Relaxed surfaces of Ti3CN2 (Immm)

Miller indices refer to the conventional cell with roughly a = 3.0 Å, b = 4.3 Å, c = 9.1 Å. A slab's termination, or an adsorbate's site, needn't be the most stable one. Unless it was free, the lattice is the bulk crystal's, which may come from another functional.

A (010) slab (4 C, 8 N and 12 Ti atoms), relaxed in RPBE:
24
Lattice="3.0421 0 0 0 9.1418 0 0 0 21.1402" pbc="T T F"
N 1.521 1.495 7.339
C 1.521 4.571 7.287
N 1.521 7.647 7.339
Ti 0 0 7.476
Ti 0 3.06 7.469
Ti 0 6.082 7.469
C 0 0 9.482
Ti 1.521 1.499 9.543
N 0 3.054 9.452
Ti 1.521 4.571 9.524
N 0 6.088 9.452
Ti 1.521 7.643 9.543
Ti 0 0 11.616
Ti 0 3.072 11.597
Ti 0 6.07 11.597
N 1.521 1.517 11.689
C 1.521 4.571 11.658
N 1.521 7.625 11.689
Ti 1.521 1.511 13.671
Ti 1.521 4.571 13.665
Ti 1.521 7.631 13.671
N 0 3.076 13.801
N 0 6.066 13.801
C 0 0 13.853

A (010) slab with N added as an adsorbate (8 C, 17 N and 24 Ti atoms), relaxed in RPBE with the first 24 atoms held:
49
Lattice="6.0842 0 0 0 9.1418 0 0 0 21.1402" pbc="T T F"
C 1.521 4.571 6.037
C 4.563 4.571 6.037
N 1.521 1.495 6.089
N 4.563 1.495 6.089
N 1.521 7.647 6.089
N 4.563 7.647 6.089
Ti 0 0 6.226
Ti 3.042 0 6.226
Ti 0 3.06 6.219
Ti 3.042 3.06 6.219
Ti 0 6.082 6.219
Ti 3.042 6.082 6.219
C 0 0 8.232
C 3.042 0 8.232
N 0 3.054 8.202
N 3.042 3.054 8.202
N 0 6.088 8.202
N 3.042 6.088 8.202
Ti 1.521 1.499 8.293
Ti 4.563 1.499 8.293
Ti 1.521 4.571 8.274
Ti 4.563 4.571 8.274
Ti 1.521 7.643 8.293
Ti 4.563 7.643 8.293
Ti 0 6.073 10.33
Ti 3.042 6.077 10.325
Ti 0 0.04 10.355
Ti 3.042 0.024 10.378
Ti 3.042 3.045 10.352
Ti 0 3.057 10.371
C 1.524 4.571 10.397
C 4.561 4.571 10.397
N 1.514 7.633 10.43
N 4.57 7.633 10.43
N 1.522 1.515 10.451
N 4.563 1.515 10.451
Ti 1.505 4.578 12.397
Ti 4.58 4.578 12.397
Ti 1.553 7.562 12.408
Ti 4.531 7.562 12.408
Ti 1.559 1.533 12.523
Ti 4.525 1.533 12.523
N 0 3.176 12.47
N 0 6.062 12.52
N 3.042 3.044 12.564
N 3.042 6.078 12.559
C 3.042 9.129 12.609
C 0 9.034 12.913
N 0 0.91 13.756

A (010) slab with N added as an adsorbate (8 C, 17 N and 24 Ti atoms), relaxed in RPBE with the first 24 atoms held:
49
Lattice="6.0842 0 0 0 9.1418 0 0 0 21.1402" pbc="T T F"
C 1.521 4.571 6.037
C 4.563 4.571 6.037
N 1.521 1.495 6.089
N 4.563 1.495 6.089
N 1.521 7.647 6.089
N 4.563 7.647 6.089
Ti 0 0 6.226
Ti 3.042 0 6.226
Ti 0 3.06 6.219
Ti 3.042 3.06 6.219
Ti 0 6.082 6.219
Ti 3.042 6.082 6.219
C 0 0 8.232
C 3.042 0 8.232
N 0 3.054 8.202
N 3.042 3.054 8.202
N 0 6.088 8.202
N 3.042 6.088 8.202
Ti 1.521 1.499 8.293
Ti 4.563 1.499 8.293
Ti 1.521 4.571 8.274
Ti 4.563 4.571 8.274
Ti 1.521 7.643 8.293
Ti 4.563 7.643 8.293
Ti 0 3.068 10.343
Ti 3.042 3.075 10.326
Ti 0 6.074 10.343
Ti 3.042 6.067 10.326
Ti 3.042 0 10.353
N 1.528 1.529 10.439
N 4.556 1.529 10.439
C 1.515 4.571 10.403
C 4.569 4.571 10.403
N 1.528 7.613 10.439
N 4.556 7.613 10.439
Ti 0 0 10.49
Ti 1.577 1.561 12.445
Ti 4.507 1.561 12.445
Ti 1.505 4.571 12.407
Ti 4.579 4.571 12.407
Ti 1.577 7.581 12.445
Ti 4.507 7.581 12.445
C 0 0 12.501
N 3.042 3.057 12.55
N 3.042 6.085 12.55
C 3.042 0 12.609
N 0 3.079 12.553
N 0 6.063 12.553
N 0 0 13.792

A (103) slab (4 C, 8 N and 12 Ti atoms), relaxed in RPBE:
24
Lattice="4.2935 0 0 -2.1467 6.4588 0 0 0 21.1938" pbc="T T F"
C 0 2.171 7.312
N 2.147 0.008 7.361
N 2.147 4.31 7.36
Ti 0 0.015 7.477
Ti 2.147 2.161 7.497
Ti 0 4.302 7.507
C 0 0.013 9.491
N 2.147 2.17 9.49
N 0 4.308 9.486
Ti 2.147 0.014 9.568
Ti 0 2.145 9.561
Ti 2.147 4.335 9.559
Ti 2.147 2.186 11.633
Ti 0 4.318 11.626
Ti 2.147 6.456 11.634
N 2.147 0.024 11.708
N 0 2.161 11.704
C 2.147 4.318 11.702
Ti 2.147 0.03 13.687
Ti 0 2.171 13.697
Ti 2.147 4.316 13.717
N 0 0.022 13.834
N 0 4.323 13.833
C 2.147 2.16 13.882

A (103) slab with N added as an adsorbate (8 C, 17 N and 24 Ti atoms), relaxed in RPBE with the first 24 atoms held:
49
Lattice="2.1467 6.4588 0 -8.587 0 0 0 0 21.1938" pbc="T T F"
N -6.44 0.008 6.111
N -2.147 0.008 6.111
C -4.293 2.171 6.062
C 0 2.171 6.062
N -6.44 4.31 6.11
N -2.147 4.31 6.11
Ti -4.293 0.015 6.227
Ti 0 0.015 6.227
Ti -6.44 2.161 6.247
Ti -2.147 2.161 6.247
Ti -4.293 4.302 6.257
Ti 0 4.302 6.257
C -4.293 0.013 8.241
C 0 0.013 8.241
N -6.44 2.17 8.24
N -2.147 2.17 8.24
N -4.293 4.308 8.236
N 0 4.308 8.236
Ti -6.44 0.014 8.318
Ti -2.147 0.014 8.318
Ti -4.293 2.145 8.311
Ti 0 2.145 8.311
Ti -6.44 4.335 8.309
Ti -2.147 4.335 8.309
Ti -8.56 0.01 10.373
Ti -4.312 0.001 10.377
N -2.149 0.023 10.446
Ti -2.167 2.187 10.373
Ti -4.294 4.321 10.378
C -2.146 4.316 10.442
Ti 0.002 4.318 10.369
N -6.436 0.019 10.46
Ti -6.415 2.169 10.502
N -4.292 2.166 10.464
N -0.006 2.166 10.457
C -6.442 4.33 10.458
Ti -2.17 0.013 12.419
Ti -0.103 2.171 12.437
Ti -6.387 0 12.532
Ti -4.27 2.162 12.526
Ti -2.139 4.323 12.458
Ti -6.456 4.436 12.453
N -2.107 6.443 12.538
N -0.004 0.05 12.589
C -2.164 2.161 12.63
N -4.3 4.349 12.591
N -0.005 4.333 12.578
C -6.461 2.206 12.651
N -6.003 1.681 13.784
